Relaxed structures: amorphous Al59Si16Ba14Sc11 oxide

A learned potential made each cell by melting and quenching, and DFT then relaxed it at 0 K.

A cell of the glass, with its volume free (Al24Ba6O60Sc4Si6), relaxed in r2SCAN+rVV10:
100
Lattice="10.7557 0 0 0 10.7557 0 0 0 10.7557" pbc="T T T"
Ba 4.51 2.541 0.083
O 5.451 5.297 0.151
O 7.44 8.19 0.19
Al 9.714 4.193 0.326
O 10.124 5.868 0.376
O 8.981 0.269 0.458
O 3.065 7.212 0.548
O 0.143 2.813 0.557
Al 10.665 10.126 0.674
Al 7.566 1.34 1.039
Al 4.691 6.623 1.023
Al 3.164 8.963 1.043
Al 8.215 9.433 1.035
O 2.044 4.837 1.176
O 1.544 9.673 1.351
O 3.886 10.668 1.445
O 6.903 10.512 1.55
O 8.884 3.232 1.623
O 5.026 8.339 1.589
Al 2.192 0.564 2.007
O 2.754 2.229 1.98
O 0.344 0.853 2.112
Si 10.293 2.32 2.115
O 9.639 9.225 2.067
Al 5.384 10.004 2.078
O 6.587 2.284 2.238
Ba 0.608 7.077 2.356
Al 2.133 3.745 2.499
O 4.751 6.082 2.729
O 0.411 3.445 3.105
O 2.927 8.385 3.089
O 9.212 1.664 3.3
Al 7.833 2.884 3.349
O 2.398 0.209 3.703
Sc 9.965 10.43 3.675
Sc 4.854 7.978 3.798
O 5.389 9.832 3.82
O 3.264 4.19 3.865
O 8.579 4.494 3.955
Si 4.461 5.254 4.083
Si 2.194 9.436 4.105
Ba 4.615 1.644 4.258
O 0.608 9.096 4.265
O 6.962 7.34 4.369
O 8.144 10.028 4.396
Al 10.339 4.38 4.488
O 5.924 4.712 4.626
O 0.294 5.922 4.627
Al 7.459 5.683 4.68
O 7.22 2.26 4.942
O 4.06 6.47 5.135
Al 8.004 0.78 5.417
Al 7.333 8.794 5.387
O 2.872 9.258 5.551
O 9.729 0.663 5.849
O 10.591 3.448 5.981
O 1.911 1.417 6.125
Al 0.222 1.731 6.429
O 4.736 2.826 6.419
O 7.998 5.525 6.394
O 5.618 8.466 6.394
Ba 0.796 7.686 6.534
O 6.959 10.548 6.503
O 8.547 8.144 6.578
Al 2.656 10.652 6.646
Sc 6.298 3.761 6.668
Al 4.485 7.072 6.779
Ba 2.676 3.844 7.065
O 4.322 0.013 7.201
Si 5.659 9.917 7.299
Si 8.345 6.765 7.433
O 5.111 5.605 7.493
O 7.964 2.816 7.58
O 3.089 7.492 7.667
O 1.476 10.083 7.793
Sc 9.749 3.901 7.898
O 10.605 2.03 8.161
O 9.762 6.36 8.196
O 7.249 6.888 8.555
Ba 9.051 10.595 8.579
O 6.204 9.572 8.771
O 5.914 3.937 8.894
Al 7.371 3.063 9.221
Si 5.051 5.372 9.239
O 2.538 1.666 9.338
O 0.825 4.053 9.258
Al 2.066 10.668 9.328
O 3.438 4.912 9.387
Al 3.013 7.632 9.432
O 1.363 6.763 9.515
O 4.883 7.166 9.537
Al 6.452 8.033 9.576
Al 0.846 2.214 9.704
O 8.757 3.987 9.677
Al 10.379 7.034 9.834
O 3.054 9.349 9.963
O 0.588 0.427 10.159
O 6.981 1.739 10.21
Al 1.873 5.169 10.216
O 10.18 8.725 10.242

A cell of the glass, with its volume free (Al23Ba5O61Sc5Si7), relaxed in r2SCAN+rVV10:
101
Lattice="11.1251 0 0 0 11.1251 0 0 0 11.1251" pbc="T T T"
Sc 10.959 8.484 0.142
Ba 10.123 2.47 0.442
Al 0.668 5.588 0.365
Si 8.086 9.046 0.431
Si 6.555 0.46 0.593
Al 6.835 3.639 0.553
O 8.334 4.612 0.571
Al 2.777 7.388 0.598
O 2.695 9.251 0.577
O 2.427 5.501 0.7
O 10.271 6.6 0.713
O 6.916 7.921 0.721
O 7.197 1.909 0.819
Al 3.813 4.552 1.083
O 3.326 2.866 1.272
O 9.068 9.043 1.697
O 0.172 4.423 1.792
O 0.464 9.536 1.918
O 5.913 10.865 1.86
O 6.446 4.043 2.314
O 4.443 5.558 2.327
O 2.999 0.031 2.402
O 2.693 7.677 2.435
Al 2.2 9.478 2.416
O 9.678 0.6 2.501
Al 2.829 1.831 2.592
Al 10.102 10.034 2.695
Al 4.714 0.084 3.004
Ba 8.976 5.864 2.956
O 8.939 3.08 3.222
Si 0.861 4.06 3.226
O 1.332 2.467 3.259
Al 3.196 6.266 3.367
O 4.367 1.781 3.549
O 2.1 4.99 3.533
Al 5.706 5.331 3.514
Al 7.127 3.042 3.576
Si 9.006 1.509 3.684
O 7.386 1.335 3.892
O 6.542 6.863 3.854
O 2.096 9.461 4.298
O 10.017 9.592 4.386
O 11.003 4.302 4.515
O 4.708 10.607 4.596
O 6.601 4.282 4.745
O 4.275 6.052 4.759
O 9.801 1.143 5.078
Al 4.348 1.252 5.3
Al 5.489 7.266 5.267
Sc 0.552 8.781 5.436
Al 3.404 9.747 5.533
O 0.544 6.875 5.586
Al 9.419 10.656 5.69
Al 10.712 5.451 5.838
O 8.999 5.654 5.771
O 3.561 2.802 5.881
O 4.348 8.366 6.015
Ba 0.934 2.335 6.076
Al 7.362 5.191 6.122
O 7.753 10.547 6.121
O 5.837 1.516 6.249
O 3.218 0.242 6.316
O 6.484 6.645 6.57
Si 6.85 0.471 6.993
O 1.763 9.146 7.004
O 10.364 9.877 6.957
Sc 4.868 3.22 7.201
O 7.018 3.981 7.329
O 0.24 4.717 7.346
Ba 2.824 6.632 7.342
Ba 7.851 8.369 7.795
O 5.933 10.604 7.868
Al 2.922 0.599 7.996
O 1.184 0.651 8.016
O 7.83 1.316 7.952
Al 0.636 10.116 8.023
O 4.495 4.828 8.326
Al 7.943 2.973 8.416
O 3.845 1.985 8.578
O 9.642 3.234 8.733
Si 10.501 4.62 8.746
O 9.494 5.902 8.851
O 3.387 10.395 9.127
Al 5.133 10.354 9.346
Al 5.763 4.783 9.487
O 5.819 8.813 9.695
O 6.967 3.487 9.785
O 0.621 9.765 9.775
O 6.608 6.32 9.873
O 0.27 4.533 10.105
O 8.968 8.409 10.332
Al 2.168 10.374 10.478
O 5.35 0.53 10.576
Sc 3.757 1.96 10.591
Sc 8.701 6.202 10.621
Si 5.815 7.54 10.664
O 1.259 7.24 10.755
O 2.177 0.943 10.87
O 4.366 7.08 11.047
O 5.098 4.154 11.061
O 7.672 10.55 11.12

A cell of the glass, with its volume free (Al24Ba6O60Sc4Si6), relaxed in r2SCAN+rVV10:
100
Lattice="10.89 0 0 0 10.89 0 0 0 10.89" pbc="T T T"
O 1.799 2.812 0.111
Al 7.899 8.451 0.425
Al 1.666 7.099 0.529
Al 0.989 4.266 0.71
O 10.82 7.201 0.727
Ba 10.787 0.962 0.834
Al 7.663 3.394 0.846
Al 3.014 9.891 0.823
Al 3.236 2.176 0.882
O 2.224 5.52 1.175
O 6.039 7.297 1.493
O 6.927 9.695 1.463
Al 4.002 5.155 1.64
O 2.383 8.326 1.591
O 8.312 4.776 1.713
O 2.957 0.604 1.777
O 6.693 2.324 1.823
O 8.434 7.54 1.941
O 0.048 3.573 1.986
O 3.804 3.379 2.078
Al 7.267 6.146 2.286
Al 10.119 7.413 2.348
O 5.723 4.864 2.395
Si 5.961 8.743 2.353
O 4.433 9.223 2.697
Al 5.493 3.098 2.832
Al 9.727 4.47 2.804
O 3.909 6.279 3.114
Al 3.276 7.93 3.108
O 10.666 8.818 3.185
O 10.24 0.568 3.35
O 10.393 5.988 3.304
Ba 7.538 0.484 3.632
O 6.639 8.792 3.834
O 4.85 1.793 3.915
Sc 3.136 0.677 3.969
O 7.105 6.165 4.008
O 9.051 3.462 4.053
Si 10.636 10.097 4.12
Al 5.331 5.489 4.255
O 6.361 3.756 4.496
O 2.463 8.003 4.64
Ba 1.671 5.461 4.766
O 1.223 10.395 4.83
Al 6.79 7.539 5.029
O 2.556 2.205 5.078
Si 7.859 3.618 5.133
O 4.165 4.527 5.345
Al 4.246 2.774 5.352
O 9.611 10.056 5.406
O 5.301 6.797 5.56
O 3.646 10.444 5.664
O 7.857 2.162 5.843
Al 2.32 9.306 5.752
Ba 10.796 1.772 5.886
O 6.929 10.683 6.087
O 8.276 4.726 6.256
O 7.89 7.962 6.278
Al 8.257 9.67 6.426
O 0.087 4.387 6.489
O 4.959 1.813 6.659
Al 6.677 1.318 6.872
Al 3.967 0.42 7.198
Sc 4.681 5.834 7.238
Si 9.583 4.619 7.268
O 2.544 6.247 7.296
O 2.03 8.951 7.572
O 2.372 0.823 7.869
O 9.459 3.265 8.173
O 9.462 5.89 8.249
Sc 8.053 7.397 8.235
O 8.46 9.627 8.154
O 4.408 4.176 8.312
O 6.442 6.187 8.282
Si 2.589 7.509 8.297
O 4.985 10.442 8.293
O 7.119 1.752 8.475
Ba 1.876 3.683 8.478
O 4.219 7.671 8.501
Al 1.594 10.448 8.783
O 10.743 10.717 8.762
O 10.193 8.048 9.067
Al 8.163 2.872 9.234
Si 9.691 9.573 9.221
Al 5.021 9.034 9.288
O 1.949 7.322 9.732
O 6.62 8.411 9.819
Al 5.058 3.761 9.857
Al 10.097 6.471 10.008
O 6.882 3.964 10.154
O 0.192 5.004 10.229
Sc 6.256 6.335 10.215
O 8.302 6.782 10.397
O 4.468 2.274 10.533
O 1.829 10.287 10.481
Ba 6.364 0.515 10.552
O 9.042 9.741 10.715
O 8.715 2.334 10.817
O 4.442 9.534 10.835
O 4.663 5.217 10.851

A cell of the glass, with its volume free (Al23Ba5O59Sc5Si6), relaxed in r2SCAN+rVV10:
98
Lattice="10.9242 0 0 0 10.9242 0 0 0 10.9242" pbc="T T T"
Al 10.392 8.087 0.03
O 7.21 5.447 0.065
O 3.013 7.895 0.175
Al 7.999 1.628 0.3
O 6.36 2.29 0.304
O 0.462 9.487 0.287
O 4.735 5.998 0.534
O 7.96 10.808 0.521
Si 4.354 7.429 1.135
Ba 2.424 4.58 1.168
O 5.593 8.43 1.208
O 0.234 7.169 1.342
Al 10.144 3.735 1.389
O 2.249 10.859 1.374
O 9.032 2.361 1.466
O 3.61 2.306 1.581
Sc 1.742 8.513 1.662
Al 5.401 2.137 1.756
Al 7.633 5.754 1.767
O 9.245 5.096 1.996
O 4.863 0.366 2.201
Si 3.272 0.856 2.251
O 8.344 7.297 2.333
Ba 10.533 0.593 2.424
O 0.468 3.221 2.536
O 3.552 7.409 2.539
Al 10.115 6.56 2.665
Sc 5.985 9.675 2.657
O 6.479 5.195 2.886
O 6.028 2.643 3.265
O 7.771 10.02 3.385
O 10.241 8.446 3.469
Al 8.505 8.47 3.611
O 1.885 8.759 3.577
O 2.704 0.871 3.776
O 2.617 4.478 3.901
O 0.05 5.695 3.917
Al 0.915 4.128 4.009
Si 6.378 4.072 4.045
Al 3.461 8.198 4.222
O 5.124 8.937 4.323
Al 0.514 8.798 4.673
O 7.713 3.735 4.89
O 0.632 10.565 4.9
Si 2.195 0.085 5.124
Ba 7.693 1.211 5.121
O 5.229 4.525 5.082
Al 3.635 5.107 5.145
O 8.249 7.652 5.128
O 3.192 6.866 5.32
O 0.529 3.344 5.517
O 3.128 9.688 5.497
Ba 9.423 5.158 5.996
Al 5.113 9.73 6.021
O 5.668 0.431 6.114
O 0.695 7.776 6.053
O 9 9.95 6.292
Si 8.202 8.537 6.47
O 2.28 0.801 6.563
Al 1.983 6.529 6.684
O 6.631 8.73 6.85
O 3.033 5.029 6.863
Sc 1.333 2.575 7.155
O 0.49 5.895 7.608
O 9.118 7.707 7.587
O 10.545 1.225 7.695
O 4.427 9.413 7.668
Sc 2.383 9.805 7.731
Al 9.938 10.538 7.7
Al 0.129 7.704 7.84
O 2.13 7.723 8.124
O 0.315 9.462 8.093
O 3.08 2.777 8.306
Al 3.629 4.397 8.448
O 0.163 3.46 8.537
Al 5.766 8.43 8.462
Ba 4.869 1.034 8.607
O 8.941 5.17 8.87
O 5.43 4.497 9.04
O 6.92 7.035 8.962
O 8.788 10.513 8.99
O 4.62 7.218 9.104
Al 10.846 5.065 9.217
Al 8.635 6.933 9.168
Al 10.321 2.06 9.261
O 2.602 10.72 9.419
Al 2.968 7.065 9.508
Sc 7.441 4.033 9.633
O 2.63 5.366 9.571
O 10.553 7.02 9.573
O 6.404 9.641 9.601
O 8.583 2.361 9.69
Al 5.731 6.074 9.952
Si 7.908 9.83 10.137
O 8.684 8.367 10.497
O 0.228 1.253 10.585
Al 1.398 10.908 10.626
O 10.904 4.437 10.902

A cell of the glass, with its volume free (Al24Ba6O62Sc4Si7), relaxed in r2SCAN+rVV10:
103
Lattice="10.9227 0 0 0 10.9227 0 0 0 10.9227" pbc="T T T"
Ba 2.662 10.473 0.088
Si 9.076 1.891 0.235
Al 2.859 3.036 0.225
O 8.532 5.463 0.403
O 1.782 4.375 0.537
Al 9.783 6.775 0.64
Al 9.594 9.917 0.661
O 7.808 1.136 0.976
O 2.047 6.905 0.986
O 5.868 5.926 1.105
O 9.781 2.896 1.246
Al 6.068 1.491 1.393
O 9.277 8.18 1.518
O 6.469 8.569 1.543
Al 9.368 4.5 1.663
O 2.85 2.11 1.753
O 10.638 5.701 1.756
Al 1.47 5.446 2.044
O 6.215 3.058 2.11
O 10.102 10.625 2.197
Al 5.477 4.6 2.262
Si 2.45 7.728 2.338
O 3.728 4.479 2.435
O 1.983 9.309 2.382
Al 5.665 7.226 2.48
O 4.018 7.749 2.598
O 5.884 0.292 2.679
Al 6.589 9.666 2.906
Si 2.831 3.225 2.958
Al 0.56 10.084 3.121
O 1.36 4.009 3.218
O 8.788 4.453 3.277
Al 9.306 8.421 3.256
O 1.811 6.679 3.429
Ba 8.583 1.7 3.647
O 5.978 5.75 3.586
O 8.084 9.546 3.85
O 5.906 8.469 4.023
O 10.807 8.748 3.981
O 1.202 0.469 4.072
O 8.677 7.018 4.296
Ba 3.812 0.137 4.415
O 3.194 2.647 4.372
Si 8.999 5.387 4.577
Al 0.845 3.994 4.964
O 10.866 2.495 5.174
O 10.506 5.247 5.196
Al 7.305 8.257 5.192
Al 6.303 5.457 5.377
Ba 3.877 7.267 5.433
Si 0.623 1.049 5.477
O 7.925 4.778 5.638
O 5.036 2.045 5.756
O 4.8 4.839 5.912
O 10.404 0.009 5.958
O 7.762 1.092 6.026
Al 3.871 3.361 6.001
O 6.482 7.025 6.097
Ba 0.373 7.765 6.113
O 2.091 4.012 6.196
O 2.383 9.356 6.206
O 8.212 9.075 6.505
O 5.538 10.359 6.494
O 1.864 1.14 6.573
Al 6.137 1.151 6.642
Al 8.8 10.744 6.56
Al 2.199 10.529 7.459
O 4.418 8.28 7.828
Si 4.992 9.783 7.902
Sc 1.665 2.976 8.03
O 3.921 3.234 7.965
Ba 9.13 4.085 8.088
O 10.798 2.104 8.226
O 8.874 10.855 8.336
O 5.98 1.534 8.355
O 10.147 8.358 8.356
O 3.76 10.802 8.403
Sc 8.205 8.772 8.582
O 0.854 4.641 8.661
O 0.928 10.354 8.665
Al 10.488 0.553 8.899
O 6.275 9.771 8.947
Al 4.711 4.515 9.046
O 6.404 4.889 9.213
O 1.929 7.916 9.212
Al 4.426 1.876 9.286
O 3.632 5.901 9.261
Al 3.74 7.644 9.307
Si 0.363 8.354 9.526
Sc 7.19 0.669 9.698
O 2.568 1.904 9.79
O 8.343 2.433 9.834
O 7.249 7.429 9.892
Sc 1.642 5.769 9.997
O 10.769 6.846 10.149
O 4.435 3.428 10.439
O 4.561 8.557 10.532
Al 6.916 5.831 10.579
O 8.039 9.766 10.6
O 10.066 0.677 10.658
Al 6.349 8.779 10.683
O 5.324 0.967 10.775
O 0.138 9.264 10.828

A cell of the glass, with its volume free (Al24Ba6O60Sc4Si6), relaxed in r2SCAN+rVV10:
100
Lattice="10.8688 0 0 0 10.8688 0 0 0 10.8688" pbc="T T T"
Ba 4.91 2.815 0.236
O 7.595 2.144 0.329
Al 1.243 1.343 0.443
Ba 5.963 8.764 0.583
O 8.195 10.478 0.653
O 3.581 5.355 0.791
O 2.722 8.604 0.927
O 10.866 9.295 0.885
O 9.931 3.642 1.047
O 0.879 6.313 1.244
Ba 7.959 5.209 1.295
Si 7.542 0.916 1.401
O 5.931 0.559 1.698
Al 10.612 7.732 1.664
Al 2.402 5.863 1.989
O 0.555 1.538 2.127
O 6.322 7.012 2.29
O 3.679 2.087 2.374
Al 9.947 2.545 2.413
Si 2.775 8.795 2.499
Al 4.21 0.43 2.627
O 8.495 1.444 2.622
O 9.203 7.381 2.599
O 4.421 9.348 2.763
O 2.44 10.505 2.829
O 3.343 7.118 2.946
O 1.142 8.241 3.046
O 2.276 4.569 3.137
O 5.077 4.637 3.123
Al 4.993 6.418 3.248
Al 3.662 3.539 3.358
Al 1.059 0.552 3.488
O 9.88 3.454 3.937
Sc 7.705 7.377 3.895
O 10.669 10.287 4.059
O 7.925 5.262 4.212
O 6.849 9.233 4.188
O 4.789 0.436 4.317
Al 5.182 9.578 4.362
Si 0.517 8.887 4.459
O 1.356 1.755 4.702
Si 8.749 4.046 4.949
O 5.646 6.575 4.892
O 4.145 3.209 5.025
Sc 5.988 4.487 5.115
Ba 7.959 0.503 5.188
O 7.492 3.051 5.211
O 10.517 7.722 5.17
Ba 1.126 5.216 5.344
O 1.81 9.257 5.325
Al 4.242 1.544 5.563
O 4.495 8.78 5.744
O 7.824 7.472 5.992
Si 1.451 1.663 6.312
O 9.472 4.482 6.371
Al 6.08 7.918 6.374
Al 2.885 8.505 6.423
Al 9.433 7.77 6.527
O 2.903 0.945 6.552
O 5.57 1.506 6.635
O 2.563 6.826 6.802
O 0.21 0.871 6.973
O 1.456 3.162 6.976
O 9.311 9.467 7.062
O 6.467 9.615 7.128
O 5.983 4.347 7.222
Al 5.466 2.785 7.79
O 5.67 7.021 7.779
O 9.86 6.746 7.884
Al 10.201 10.714 7.978
Al 9.464 4.767 8.143
O 2.76 8.991 8.149
Al 7.836 9.663 8.118
Al 6.315 5.597 8.417
Al 2.807 7.171 8.541
Ba 4.428 10.808 8.471
O 8.545 0.392 8.62
O 3.918 2.727 8.656
Sc 2.215 3.625 8.749
O 6.383 2.082 9.049
O 9.204 3.112 9.005
O 8.01 5.556 8.98
O 3.124 5.386 9.065
Al 8.85 7.129 9.302
O 0.074 4.748 9.353
O 7.875 8.535 9.426
O 10.733 9.866 9.357
Al 8.02 1.9 9.462
O 1.372 7.312 9.57
O 4.122 7.468 9.912
O 5.619 5.233 10.049
Sc 1.662 9.253 10.24
Al 10.478 3.141 10.321
Si 4.144 5.905 10.256
Al 0.411 6.163 10.385
O 1.43 2.887 10.463
O 2.427 0.26 10.656
O 10.393 1.231 10.655
O 9.706 6.87 10.799
Al 9.843 10.383 10.837
